Relaxed crystal structures

K2Ag (I4/mcm), relaxed in r2SCAN:
{"group": "I4/mcm", "cell": {"a": 9.04, "c": 5.953}, "sites": [["Ag", "4a", 0, 0, 0.25], ["K", "8h", 0.172, 0.672, 0]]}

Cs2Ag (P21/m), relaxed in r2SCAN:
{"group": "P2_1/m", "cell": {"a": 7.614, "b": 5.149, "c": 10.31, "beta": 101.54}, "sites": [["Cs", "2e", 0.179, 0.25, 0.158], ["Cs", "2e", 0.293, 0.25, 0.6902], ["Ag", "2e", 0.5865, 0.25, 0.0205]]}

Cs3Ag (Cmcm), relaxed in r2SCAN:
{"group": "Cmcm", "cell": {"a": 15.259, "b": 17.518, "c": 5.128}, "sites": [["Ag", "4c", 0, 0.0337, 0.25], ["Cs", "4c", 0, 0.365, 0.25], ["Cs", "8g", 0.1572, 0.8777, 0.25]]}

Cs3Ag (P21/m), relaxed in r2SCAN:
{"group": "P2_1/m", "cell": {"a": 7.733, "b": 5.201, "c": 16.045, "beta": 97.78}, "sites": [["Cs", "2e", 0.1644, 0.25, 0.095], ["Cs", "2e", 0.3256, 0.25, 0.8015], ["Cs", "2e", 0.2279, 0.25, 0.4195], ["Ag", "2e", 0.5814, 0.25, 0.0134]]}

Cs2RbAg (P21/m), relaxed in r2SCAN:
{"group": "P2_1/m", "cell": {"a": 7.64, "b": 5.118, "c": 15.156, "beta": 98.23}, "sites": [["Cs", "2e", 0.1627, 0.25, 0.1025], ["Cs", "2e", 0.3232, 0.25, 0.7885], ["Rb", "2e", 0.2323, 0.25, 0.4343], ["Ag", "2e", 0.5846, 0.25, 0.0151]]}

Cs3Ag (P-6m2), no spin, relaxed in r2SCAN:
{"group": "P-6m2", "cell": {"a": 5.496, "c": 42.385}, "sites": [["Ag", "3j", 0.5, 0.5, 0], ["Cs", "2g", 0, 0, 0.0592], ["Cs", "2h", "1/3", "2/3", 0.172], ["Cs", "2i", "2/3", "1/3", 0.281], ["Cs", "2g", 0, 0, 0.3905], ["Cs", "1d", "1/3", "2/3", 0.5]]}

Cs3Ag (P-6m2), relaxed in r2SCAN:
{"group": "P-6m2", "cell": {"a": 5.508, "c": 42.063}, "sites": [["Ag", "3j", 0.5, 0.5, 0], ["Cs", "2g", 0, 0, 0.0595], ["Cs", "2h", "1/3", "2/3", 0.1727], ["Cs", "2i", "2/3", "1/3", 0.2816], ["Cs", "2g", 0, 0, 0.391], ["Cs", "1d", "1/3", "2/3", 0.5]]}

Rb3Ag (P21/m), relaxed in r2SCAN:
{"group": "P2_1/m", "cell": {"a": 7.193, "b": 5.002, "c": 14.802, "beta": 97.95}, "sites": [["Rb", "2e", 0.155, 0.25, 0.0996], ["Rb", "2e", 0.3265, 0.25, 0.7928], ["Rb", "2e", 0.2287, 0.25, 0.4241], ["Ag", "2e", 0.592, 0.25, 0.0163]]}

Cs2KAg (P21/m), relaxed in r2SCAN:
{"group": "P2_1/m", "cell": {"a": 7.472, "b": 5.064, "c": 14.711, "beta": 98.41}, "sites": [["Cs", "2e", 0.1584, 0.25, 0.1079], ["Cs", "2e", 0.3227, 0.25, 0.7803], ["K", "2e", 0.235, 0.25, 0.4429], ["Ag", "2e", 0.5879, 0.25, 0.0161]]}

Cs3Ag (Cmcm), no spin, relaxed in r2SCAN:
{"group": "Cmcm", "cell": {"a": 5.507, "b": 44.146, "c": 5.234}, "sites": [["Ag", "4c", 0, 0.0141, 0.25], ["Cs", "4c", 0, 0.1082, 0.25], ["Cs", "4c", 0, 0.2982, 0.25], ["Cs", "4c", 0, 0.4608, 0.25]]}

Cs2Ag3 (Immm), relaxed in PBEsol:
{"group": "Immm", "cell": {"a": 5.036, "b": 5.589, "c": 11.361}, "sites": [["Ag", "4g", 0, 0.2484, 0], ["Ag", "2b", 0, 0.5, 0.5], ["Cs", "4i", 0, 0, 0.3028]]}

Cs2Ag3 (P-3m1), relaxed in PBEsol:
{"group": "P-3m1", "cell": {"a": 4.784, "c": 10.901}, "sites": [["Ag", "1a", 0, 0, 0], ["Ag", "2d", "1/3", "2/3", 0.9728], ["Cs", "2d", "1/3", "2/3", 0.2738]]}

Cs7Ag3 (P-3m1), relaxed in PBEsol:
{"group": "P-3m1", "cell": {"a": 5.406, "c": 31.319}, "sites": [["Ag", "3e", 0.5, 0, 0], ["Cs", "2c", 0, 0, 0.0781], ["Cs", "2d", "1/3", "2/3", 0.2217], ["Cs", "2d", "1/3", "2/3", 0.6389], ["Cs", "1b", 0, 0, 0.5]]}

Cs8Ag3 (P-3m1), relaxed in r2SCAN:
{"group": "P-3m1", "cell": {"a": 5.49, "c": 37.701}, "sites": [["Ag", "3e", 0.5, 0, 0], ["Cs", "2c", 0, 0, 0.0671], ["Cs", "2d", "1/3", "2/3", 0.1937], ["Cs", "2c", 0, 0, 0.3163], ["Cs", "2d", "1/3", "2/3", 0.5613]]}

Cs3Ag2 (C2/m), relaxed in PBEsol:
{"group": "C2/m", "cell": {"a": 9.325, "b": 5.494, "c": 28.162, "beta": 95.06}, "sites": [["Ag", "4g", 0, 0.2501, 0], ["Ag", "4i", 0.2459, 0, 0.9847], ["Cs", "4i", 0.2733, 0, 0.1039], ["Cs", "4i", 0.9561, 0, 0.2675], ["Cs", "4i", 0.6515, 0, 0.4225]]}

Cs7Ag4 (C2/m), relaxed in PBEsol:
{"group": "C2/m", "cell": {"a": 9.338, "b": 5.49, "c": 32.662, "beta": 98.81}, "sites": [["Ag", "4g", 0, 0.25, 0], ["Ag", "4i", 0.2429, 0, 0.9868], ["Cs", "4i", 0.2998, 0, 0.0903], ["Cs", "4i", 0.0339, 0, 0.2324], ["Cs", "4i", 0.7656, 0, 0.3658], ["Cs", "2d", 0, 0.5, 0.5]]}

Cs7Ag4 (C2/m), relaxed in r2SCAN:
{"group": "C2/m", "cell": {"a": 9.486, "b": 5.564, "c": 34.834, "beta": 99.45}, "sites": [["Ag", "4g", 0, 0.25, 0], ["Ag", "4i", 0.2428, 0, 0.9881], ["Cs", "4i", 0.3009, 0, 0.0872], ["Cs", "4i", 0.0322, 0, 0.2304], ["Cs", "4i", 0.7682, 0, 0.3651], ["Cs", "2d", 0, 0.5, 0.5]]}

Cs7Ag4 (P-3m1), relaxed in r2SCAN:
{"group": "P-3m1", "cell": {"a": 5.717, "c": 64.512}, "sites": [["Ag", "2d", "1/3", "2/3", 0], ["Ag", "6i", 0.5, 0.5, 0.0361], ["Cs", "1a", 0, 0, 0], ["Cs", "2c", 0, 0, 0.0753], ["Cs", "2d", "1/3", "2/3", 0.1479], ["Cs", "2d", "1/3", "2/3", 0.782], ["Cs", "2c", 0, 0, 0.2886], ["Cs", "2d", "1/3", "2/3", 0.359], ["Cs", "2d", "1/3", "2/3", 0.5705], ["Cs", "1b", 0, 0, 0.5]]}

Cs7Ag4 (P3), relaxed in r2SCAN:
{"group": "P3", "cell": {"a": 9.733, "c": 30.041}, "sites": [["Ag", "1a", 0, 0, 0], ["Ag", "3d", 0.5001, 0.5, -0.0004], ["Ag", "1c", "2/3", "1/3", 0.9895], ["Ag", "3d", 0.1664, 0.8331, 0.9899], ["Ag", "1b", "1/3", "2/3", 0.0096], ["Ag", "3d", 0.8333, 0.1666, 0.01], ["Cs", "1c", "2/3", "1/3", 0.1015], ["Cs", "3d", 0.1681, 0.8332, 0.1022], ["Cs", "1b", "1/3", "2/3", 0.8976], ["Cs", "3d", 0.8397, 0.1729, 0.8982], ["Cs", "1b", "1/3", "2/3", 0.2772], ["Cs", "3d", 0.8189, 0.1523, 0.2655], ["Cs", "3d", 0.3333, 0.0019, 0.4282], ["Cs", "1a", 0, 0, 0.582], ["Cs", "1b", "1/3", "2/3", 0.5805], ["Cs", "1c", "2/3", "1/3", 0.582], ["Cs", "3d", 0.6644, -0.0023, 0.7341]]}
